Relaxed structures: Cmcm ScGe(111) on Cmce Bi2TeO6(010)

3 cells of ScGe(111) on 3 of Bi2TeO6(010), with [1-10] along [001]; the film is strained by +3.5% and −2.9% in the plane and +0.4% along its normal. The learned potential PET-MAD placed the film on the substrate, for up to three pairs of terminations. DFT then relaxed up to 6 Å on each side of the interface, with the rest of the substrate held and the rest of the film rigid, and the same atoms of each slab alone.

The interface (36 Bi, 30 Ge, 108 O, 30 Sc and 18 Te atoms), relaxed in r2SCAN+rVV10:
222
Lattice="0 5.3732 0 -16.0861 0 0 0 0 51.2" pbc="T T F"
O -14.815 0.973 6.684
O -9.453 0.973 6.684
O -4.091 0.973 6.684
O -12.133 1.718 6.682
O -6.771 1.718 6.682
O -1.409 1.718 6.682
Bi -13.179 0.309 7.733
Bi -7.817 0.309 7.733
Bi -2.455 0.309 7.733
Bi -15.861 2.377 7.741
Bi -10.499 2.377 7.741
Bi -5.137 2.377 7.741
O -10.877 0.562 9.006
O -5.514 0.562 9.006
O -0.152 0.562 9.006
O -13.557 2.119 9.009
O -8.195 2.119 9.009
O -2.833 2.119 9.009
O -11.859 3.772 10.325
O -6.497 3.772 10.325
O -1.135 3.772 10.325
O -14.541 4.285 10.323
O -9.179 4.285 10.323
O -3.817 4.285 10.323
Te -10.761 0.004 10.815
Te -5.399 0.004 10.815
Te -0.037 0.004 10.815
Te -13.443 2.679 10.816
Te -8.081 2.679 10.816
Te -2.719 2.679 10.816
O -12.342 1.099 11.282
O -6.98 1.099 11.282
O -1.618 1.099 11.282
O -15.024 1.587 11.279
O -9.662 1.587 11.279
O -4.3 1.587 11.279
O -13.405 3.08 12.652
O -8.043 3.08 12.652
O -2.681 3.08 12.652
O -10.724 4.98 12.652
O -5.362 4.98 12.652
O 0 4.98 12.652
Bi -10.724 2.739 13.666
Bi -5.362 2.739 13.666
Bi 0 2.739 13.666
Bi -13.405 5.321 13.666
Bi -8.043 5.321 13.666
Bi -2.681 5.321 13.666
O -14.746 4.03 14.934
O -12.065 4.03 14.934
O -9.384 4.03 14.934
O -6.703 4.03 14.934
O -4.021 4.03 14.934
O -1.341 4.03 14.934
O -14.746 1.343 14.972
O -12.065 1.343 14.972
O -9.384 1.343 14.972
O -6.702 1.343 14.972
O -4.021 1.343 14.972
O -1.341 1.343 14.972
Bi -10.724 0.052 16.24
Bi -5.362 0.052 16.24
Bi 0 0.052 16.24
Bi -13.405 2.635 16.24
Bi -8.043 2.635 16.24
Bi -2.681 2.635 16.24
O -13.405 0.393 17.254
O -8.043 0.393 17.254
O -2.681 0.393 17.254
O -10.724 2.293 17.254
O -5.362 2.293 17.254
O 0 2.293 17.254
O -14.746 4.03 18.634
O -12.065 4.03 18.634
O -9.384 4.03 18.634
O -6.702 4.03 18.634
O -4.021 4.03 18.634
O -1.341 4.03 18.634
Te -13.405 0 19.076
Te -8.043 0 19.076
Te -2.681 0 19.076
Te -10.724 2.687 19.076
Te -5.362 2.687 19.076
Te 0 2.687 19.076
O -14.746 1.343 19.518
O -12.065 1.343 19.518
O -9.384 1.343 19.518
O -6.703 1.343 19.518
O -4.021 1.343 19.518
O -1.341 1.343 19.518
O -10.724 3.08 20.898
O -5.362 3.08 20.898
O 0 3.08 20.898
O -13.405 4.98 20.898
O -8.043 4.98 20.898
O -2.681 4.98 20.898
Bi -13.405 2.739 21.912
Bi -8.043 2.739 21.912
Bi -2.681 2.739 21.912
Bi -10.724 5.321 21.912
Bi -5.362 5.321 21.912
Bi 0 5.321 21.912
O -14.746 1.343 23.218
O -12.065 1.343 23.218
O -9.384 1.343 23.218
O -6.702 1.343 23.218
O -4.021 1.343 23.218
O -1.341 1.343 23.218
O -14.746 4.03 23.18
O -12.065 4.03 23.18
O -9.384 4.03 23.18
O -6.703 4.03 23.18
O -4.021 4.03 23.18
O -1.341 4.03 23.18
Bi -13.405 0.052 24.486
Bi -8.043 0.052 24.486
Bi -2.681 0.052 24.486
Bi -10.724 2.635 24.486
Bi -5.362 2.635 24.486
Bi 0 2.635 24.486
O -10.724 0.393 25.5
O -5.362 0.393 25.5
O 0 0.393 25.5
O -13.405 2.293 25.5
O -8.043 2.293 25.5
O -2.681 2.293 25.5
O -14.319 4.423 26.801
O -3.577 4.374 26.845
O -11.711 3.736 26.859
O -6.37 3.696 26.854
O -8.919 4.454 26.935
O -1.001 3.703 27.005
Te -16.014 0.045 27.34
Te -10.627 0.036 27.338
Te -2.665 2.738 27.328
Te -13.374 2.836 27.284
Te -8.016 2.804 27.293
Te -5.244 5.301 27.306
O -9.638 1.902 27.737
O -7.01 1.217 27.832
O -4.23 1.812 27.837
O -14.919 1.875 27.818
O -1.577 1.266 27.956
O -12.275 1.427 28.104
O -13.159 3.603 29.096
O -7.813 3.243 29.217
O -2.508 3.432 29.221
Bi -11.207 2.822 29.694
Bi -0.469 2.902 29.795
Bi -6.568 1.563 29.936
Bi -3.163 0.068 30.427
O -5.133 4.632 30.483
Bi -13.953 5.369 30.509
O -0.396 4.99 30.677
Bi -8.714 5.053 30.673
O -12.22 1.713 31.229
O -12.056 4.383 31.382
O -14.672 3.346 31.5
O -9.633 1.566 31.824
O -1.201 2.592 31.795
O -3.961 1.838 31.895
Sc -5.146 3.413 32.01
O -7.133 2.939 32.361
Sc -11.231 0.453 32.516
Sc -0.167 4.295 32.545
Sc -13.107 3.008 32.582
Ge -8.366 1.8 33.146
Sc -2.429 1.924 33.149
Ge -2.948 4.59 33.179
Ge -13.912 0.338 33.338
Sc -7.705 4.536 33.66
Ge -5.123 0.126 34.032
Ge -15.658 1.781 34.144
Ge -10.26 3.582 34.077
Ge -11.227 1.91 35.648
Ge -5.873 3.67 35.691
Ge -0.503 0.203 35.772
Sc -3.049 4.307 35.857
Sc -13.739 0.625 35.955
Sc -8.455 2.348 35.973
Sc -5.189 1.209 36.569
Ge -2.363 1.722 36.556
Sc -15.896 3.032 36.564
Ge -13.056 3.401 36.587
Sc -10.498 4.807 36.559
Ge -7.675 5.205 36.614
Ge -13.9 1.747 38.428
Ge -8.538 3.538 38.428
Ge -3.176 5.33 38.428
Sc -0.365 0.438 38.547
Sc -11.089 2.229 38.547
Sc -5.727 4.02 38.547
Sc -7.837 1.032 39.188
Sc -2.475 2.823 39.188
Sc -13.199 4.614 39.188
Ge -5.027 1.515 39.306
Ge -15.752 3.306 39.306
Ge -10.389 5.097 39.306
Ge -0.484 1.568 41.082
Ge -11.209 3.359 41.082
Ge -5.846 5.15 41.082
Sc -3.043 0.262 41.215
Sc -13.767 2.053 41.215
Sc -8.405 3.844 41.215
Sc -10.518 0.849 41.839
Sc -5.156 2.64 41.839
Sc -15.88 4.431 41.839
Ge -7.717 1.305 41.913
Ge -2.355 3.096 41.913
Ge -13.079 4.887 41.913
Sc -5.669 0.06 43.822
Sc -0.307 1.851 43.822
Sc -11.031 3.642 43.822
Ge -3.178 1.476 43.889
Ge -13.902 3.267 43.889
Ge -8.54 5.058 43.889
Sc -13.25 0.628 44.375
Sc -7.888 2.419 44.375
Sc -2.526 4.21 44.375
Ge -10.512 1.048 44.669
Ge -5.15 2.839 44.669
Ge -15.874 4.63 44.669

The strained slab of Cmcm ScGe(111) alone (30 Ge and 30 Sc atoms), relaxed in r2SCAN+rVV10:
60
Lattice="0 5.3732 0 -16.0861 0 0 0 0 25.6" pbc="T T F"
Ge -13.836 0.474 6.984
Ge -8.474 2.266 6.984
Ge -3.112 4.057 6.984
Sc -11.088 0.903 7.283
Sc -5.726 2.694 7.283
Sc -0.364 4.485 7.283
Ge -5.08 0.058 7.719
Ge -15.803 1.849 7.719
Ge -10.442 3.64 7.719
Sc -2.577 1.453 7.849
Sc -13.301 3.244 7.849
Sc -7.939 5.035 7.849
Ge -0.533 0.19 9.748
Ge -11.257 1.982 9.748
Ge -5.895 3.773 9.748
Sc -13.821 0.653 9.813
Sc -8.459 2.444 9.813
Sc -3.097 4.235 9.813
Sc -5.21 1.235 10.441
Sc -15.934 3.026 10.441
Sc -10.572 4.817 10.441
Ge -2.411 1.726 10.579
Ge -13.135 3.518 10.579
Ge -7.773 5.309 10.579
Ge -13.959 1.782 12.36
Ge -8.597 3.573 12.36
Ge -3.235 5.364 12.36
Sc -0.424 0.472 12.479
Sc -11.149 2.263 12.479
Sc -5.787 4.054 12.479
Sc -7.897 1.067 13.119
Sc -2.534 2.858 13.119
Sc -13.259 4.649 13.119
Ge -5.087 1.549 13.238
Ge -15.811 3.34 13.238
Ge -10.449 5.131 13.238
Ge -0.544 1.602 15.014
Ge -11.268 3.393 15.014
Ge -5.906 5.184 15.014
Sc -3.102 0.296 15.147
Sc -13.826 2.087 15.147
Sc -8.464 3.878 15.147
Sc -10.577 0.883 15.771
Ge -7.776 1.339 15.845
Sc -5.215 2.674 15.771
Ge -2.414 3.131 15.845
Sc -15.939 4.465 15.771
Ge -13.138 4.922 15.845
Sc -5.728 0.094 17.754
Ge -3.238 1.51 17.821
Sc -0.366 1.885 17.754
Ge -13.962 3.301 17.821
Sc -11.09 3.676 17.754
Ge -8.6 5.092 17.821
Sc -13.309 0.662 18.307
Sc -7.947 2.453 18.307
Sc -2.585 4.245 18.307
Ge -10.571 1.083 18.601
Ge -5.209 2.874 18.601
Ge -15.933 4.665 18.601
